Computed properties of Ta3TiV6Cu2 (R3m)

This crystal was modelled from Ti2V3Fe (R-3m; itself a constructed crystal) by replacing Fe by Cu, then replacing 75% of the Ti by Ta in an ordered pattern.

Structure relaxed by r2SCAN in our DFT code. Relaxed separately: the hybrid HSE06 (our DFT code), PBEsol (our DFT code) and the machine-learned potential PET-OMAD-S.

Computing times, on virtual CPUs of a shared AMD EPYC server
Method | k-points | One run
r2SCAN (our DFT code) | 8×8×8 | 3.2 min on 1 CPU
r2SCAN (VASP) | 8×8×8 | not given
PBEsol (our DFT code) | 8×8×8 | 2 min on 1 CPU
r2SCAN+SOC (our DFT code) | 8×8×8 | 2 min on 4 CPUs
HSE06 (our DFT code) | 8×8×8 | 80 s on 16 CPUs
PET-OMAD-S | n/a | under 1 s on 1 CPU
One run is the wall time to compute the 12-atom cell from scratch, at fixed geometry with those k-points, plus any analysis of its bands, orbitals and charges, which differs between methods.

HSE06 tends to make a metal's bands too wide and its moments too large, so a GGA is often nearer to measurement. The density of states is a broadened average over interpolated bands, and can be 20% or more from the value at the Fermi level itself.

Property | Method and value
Formation energy (eV/atom) | r2SCAN gives −0.010, HSE06 gives 0.024, PBEsol gives −0.012, PET-OMAD-S gives −0.012
Volume per atom (Å³) | r2SCAN gives 14.49, HSE06 gives 14.42, PBEsol gives 14.19, PET-OMAD-S gives 14.12
Bulk modulus (GPa) | PET-OMAD-S gives 172
Density of states within 0.4 eV of E_F (states/eV per atom) | r2SCAN gives 1.10, HSE06 gives 0.83, PBEsol gives 1.15

It has no band gap in r2SCAN. It has none in HSE06 either.

At 0 K, PET-OMAD-S finds no imaginary vibration in a supercell of 48 atoms.

The crystal is trigonal (R3m). Its primitive cell in POSCAR format:
Ta3TiV6Cu2
1.0
-4.8869 0 0
-2.4434 -4.2321 0
-2.4434 -1.4107 8.4048
Ta Ti V Cu
3 1 6 2
Direct
0.8135 0.8135 0.5596
0.3139 0.3139 0.0584
0.1858 0.1858 0.4426
0.685 0.685 0.9451
0.7505 0.2502 0.2488
0.2508 0.7485 0.75
0.7505 0.7505 0.2488
0.2508 0.2508 0.75
0.2502 0.7505 0.2488
0.7485 0.2508 0.75
0.0003 0.0003 0.999
0.5003 0.5003 0.4992